Relaxed structures: P-3m1 Ta2C(0001) on C2/m TaAs2(20-1)

11 cells of Ta2C(0001) on 4 of TaAs2(20-1), with [14-50] along [1-32]; the film is strained by +3.9% and −2.7% in the plane and −0.1% along its normal. The learned potential PET-MAD placed the film on the substrate, for up to three pairs of terminations. DFT then relaxed up to 6 Å on each side of the interface, with the rest of the substrate held and the rest of the film rigid, and the same atoms of each slab alone.

The interface (48 As, 33 C and 90 Ta atoms), relaxed in r2SCAN+rVV10:
171
Lattice="-5.1092 6.8015 0 -8.5153 -6.8015 0 0 0 40.32" pbc="T T F"
As -11.921 -0.664 6.952
As -8.514 -0.664 6.952
As -5.108 -0.665 6.952
As -1.702 -0.664 6.952
As -8.514 -4.424 7.156
As -10.217 2.377 7.156
As -6.811 2.377 7.156
As -3.405 2.377 7.156
Ta -10.221 -2.541 7.838
Ta -6.815 -2.541 7.838
Ta -3.409 -2.541 7.838
Ta -5.112 4.26 7.838
Ta -8.516 -6.531 8.871
Ta -10.219 0.27 8.871
Ta -6.813 0.27 8.871
Ta -3.407 0.27 8.871
As -6.814 -4.592 9.474
As -8.517 2.209 9.474
As -5.111 2.209 9.474
As -1.705 2.209 9.474
As -11.92 -1.692 9.735
As -8.514 -1.692 9.735
As -5.108 -1.692 9.735
As -6.811 5.11 9.735
As -8.515 -6.798 11.597
As -10.218 0.003 11.597
As -6.812 0.003 11.597
As -3.406 0.003 11.597
As -10.218 -3.907 11.817
As -6.812 -3.907 11.817
As -8.515 2.894 11.817
As -5.109 2.894 11.817
Ta -11.921 -1.956 12.417
Ta -8.515 -1.956 12.417
Ta -5.109 -1.956 12.417
Ta -6.812 4.845 12.417
Ta -11.921 0.843 13.519
Ta -8.515 0.843 13.519
Ta -5.109 0.843 13.519
Ta -1.703 0.843 13.519
As -8.515 -4.008 14.12
As -5.109 -4.008 14.12
As -6.812 2.794 14.12
As -3.406 2.794 14.12
As -6.817 -1.105 14.33
As -3.399 -1.105 14.335
As -5.102 5.696 14.345
As -10.216 -1.09 14.355
As -5.119 0.512 16.195
As -11.878 0.572 16.232
As -8.53 0.604 16.22
As -1.7 0.568 16.255
As -5.134 -3.3 16.439
As -6.787 3.467 16.431
As -8.541 -3.374 16.491
As -3.354 3.436 16.5
Ta -6.892 -1.394 17.009
Ta -3.38 -1.417 17.018
Ta -5.076 5.436 17.034
Ta -10.186 -1.38 17.075
Ta -6.75 1.447 18.119
Ta -8.458 -5.448 18.199
Ta -3.488 1.343 18.182
Ta -10.22 1.509 18.182
As -5.091 3.391 18.654
As -5.167 -0.699 18.788
As -6.883 -3.405 18.949
As -1.706 -0.569 19.02
As -11.778 -0.523 18.992
As -8.53 -0.334 18.984
As -8.48 3.399 18.983
As -10.189 -3.748 19.09
Ta -7.848 1.733 21.018
Ta -8.201 -4.359 21.109
Ta -5.311 -3.225 21.08
Ta -10.627 0.521 21.138
Ta -2.389 1.181 21.056
Ta -5.071 2.98 21.121
Ta -4.912 6.128 21.102
Ta -10.797 -2.494 21.188
Ta -2.584 -1.952 21.168
Ta -7.979 -1.362 21.218
Ta -5.192 -0.009 21.154
C -6.342 -4.632 22.325
C -6.155 -1.556 22.345
C -3.394 -0.291 22.336
C -3.254 2.81 22.341
C -5.897 4.646 22.344
C -9.129 -5.871 22.351
C -9.009 -2.766 22.408
C -11.641 -0.897 22.414
C -8.832 0.306 22.366
C -6.071 1.567 22.378
C -8.658 3.364 22.373
Ta -9.975 -4.238 23.601
Ta -7.161 -3.011 23.603
Ta -4.386 -1.756 23.589
Ta -9.816 -1.137 23.635
Ta -1.612 -0.509 23.603
Ta -7.016 0.093 23.599
Ta -12.455 0.735 23.586
Ta -4.226 1.34 23.597
Ta -9.656 1.947 23.597
Ta -6.88 3.177 23.587
Ta -4.115 4.437 23.605
Ta -8.185 -4.506 26.035
Ta -5.398 -3.269 26.035
Ta -10.817 -2.651 26.035
Ta -2.611 -2.033 26.035
Ta -8.03 -1.414 26.035
Ta -5.243 -0.178 26.035
Ta -10.662 0.441 26.035
Ta -2.456 1.059 26.035
Ta -7.875 1.677 26.035
Ta -5.088 2.914 26.035
Ta -4.933 6.005 26.035
C -6.379 -4.712 27.285
C -9.011 -2.857 27.285
C -6.224 -1.621 27.285
C -11.643 -1.002 27.285
C -3.437 -0.384 27.285
C -8.856 0.234 27.285
C -0.65 0.853 27.285
C -6.069 1.471 27.285
C -3.282 2.708 27.285
C -8.701 3.326 27.285
C -5.914 4.562 27.285
Ta -9.993 -4.3 28.534
Ta -7.206 -3.063 28.534
Ta -4.419 -1.827 28.534
Ta -9.838 -1.208 28.534
Ta -1.632 -0.59 28.534
Ta -7.051 0.028 28.534
Ta -12.47 0.647 28.534
Ta -4.264 1.265 28.534
Ta -9.683 1.883 28.534
Ta -6.896 3.12 28.534
Ta -4.11 4.357 28.534
Ta -8.207 -4.541 30.947
Ta -5.42 -3.304 30.947
Ta -10.839 -2.686 30.947
Ta -2.633 -2.067 30.947
Ta -8.052 -1.449 30.947
Ta -5.265 -0.212 30.947
Ta -10.684 0.406 30.947
Ta -2.478 1.024 30.947
Ta -7.897 1.643 30.947
Ta -5.11 2.879 30.947
Ta -4.955 5.971 30.947
C -6.404 -4.754 32.184
C -9.036 -2.899 32.184
C -6.249 -1.662 32.184
C -11.668 -1.044 32.184
C -3.462 -0.426 32.184
C -8.881 0.193 32.184
C -0.675 0.811 32.184
C -6.094 1.429 32.184
C -3.307 2.666 32.184
C -8.726 3.284 32.184
C -5.939 4.521 32.184
Ta -10.014 -4.337 33.442
Ta -7.228 -3.1 33.442
Ta -4.441 -1.863 33.442
Ta -9.86 -1.245 33.442
Ta -1.654 -0.627 33.442
Ta -7.073 -0.008 33.442
Ta -12.492 0.61 33.442
Ta -4.286 1.228 33.442
Ta -9.705 1.847 33.442
Ta -6.918 3.083 33.442
Ta -4.131 4.32 33.442

The strained slab of P-3m1 Ta2C(0001) alone (33 C and 66 Ta atoms), relaxed in r2SCAN+rVV10:
99
Lattice="-5.1092 6.8015 0 -8.5153 -6.8015 0 0 0 25.6" pbc="T T F"
Ta -8.138 -4.348 6.651
Ta -5.352 -3.111 6.651
Ta -10.77 -2.493 6.651
Ta -2.565 -1.874 6.651
Ta -7.984 -1.256 6.651
Ta -5.197 -0.019 6.651
Ta -10.616 0.599 6.651
Ta -2.41 1.217 6.651
Ta -7.829 1.836 6.651
Ta -5.042 3.072 6.651
Ta -4.887 6.164 6.651
C -9.122 -5.803 7.866
C -6.335 -4.566 7.866
C -8.967 -2.711 7.866
C -6.18 -1.474 7.866
C -11.599 -0.856 7.866
C -3.394 -0.238 7.866
C -8.812 0.381 7.866
C -6.026 1.617 7.866
C -3.239 2.854 7.866
C -8.658 3.472 7.866
C -5.871 4.709 7.866
Ta -9.954 -4.165 9.108
Ta -7.167 -2.928 9.108
Ta -4.38 -1.691 9.108
Ta -9.799 -1.073 9.108
Ta -1.593 -0.455 9.108
Ta -7.012 0.164 9.108
Ta -12.431 0.782 9.108
Ta -4.225 1.4 9.108
Ta -9.644 2.019 9.108
Ta -6.857 3.255 9.108
Ta -4.07 4.492 9.108
Ta -8.179 -4.458 11.551
Ta -5.392 -3.222 11.551
Ta -10.811 -2.604 11.551
Ta -2.605 -1.985 11.551
Ta -8.024 -1.367 11.551
Ta -5.237 -0.13 11.551
Ta -10.656 0.488 11.551
Ta -2.451 1.106 11.551
Ta -7.87 1.725 11.551
Ta -5.083 2.961 11.551
Ta -4.928 6.053 11.551
C -9.16 -5.901 12.801
C -6.374 -4.665 12.801
C -9.006 -2.81 12.801
C -6.219 -1.573 12.801
C -11.638 -0.955 12.801
C -3.432 -0.337 12.801
C -8.851 0.282 12.801
C -6.064 1.518 12.801
C -3.277 2.755 12.801
C -8.696 3.373 12.801
C -5.909 4.61 12.801
Ta -9.988 -4.252 14.05
Ta -7.201 -3.016 14.05
Ta -4.414 -1.779 14.05
Ta -9.833 -1.161 14.05
Ta -1.627 -0.542 14.05
Ta -7.046 0.076 14.05
Ta -12.465 0.694 14.05
Ta -4.259 1.312 14.05
Ta -9.678 1.931 14.05
Ta -6.891 3.167 14.05
Ta -4.104 4.404 14.05
Ta -8.201 -4.493 16.463
Ta -5.414 -3.256 16.463
Ta -10.833 -2.638 16.463
Ta -2.628 -2.02 16.463
Ta -8.046 -1.401 16.463
Ta -5.26 -0.165 16.463
Ta -10.678 0.453 16.463
Ta -2.473 1.072 16.463
Ta -7.892 1.69 16.463
Ta -5.105 2.927 16.463
Ta -4.95 6.018 16.463
C -6.399 -4.706 17.701
C -9.031 -2.851 17.701
C -6.244 -1.615 17.701
C -11.663 -0.997 17.701
C -3.457 -0.378 17.701
C -8.876 0.24 17.701
C -0.67 0.858 17.701
C -6.089 1.477 17.701
C -3.302 2.713 17.701
C -8.721 3.332 17.701
C -5.934 4.568 17.701
Ta -10.009 -4.289 18.959
Ta -7.222 -3.052 18.959
Ta -4.435 -1.816 18.959
Ta -9.854 -1.198 18.959
Ta -1.648 -0.579 18.959
Ta -7.067 0.039 18.959
Ta -12.486 0.657 18.959
Ta -4.28 1.276 18.959
Ta -9.699 1.894 18.959
Ta -6.912 3.131 18.959
Ta -4.126 4.367 18.959
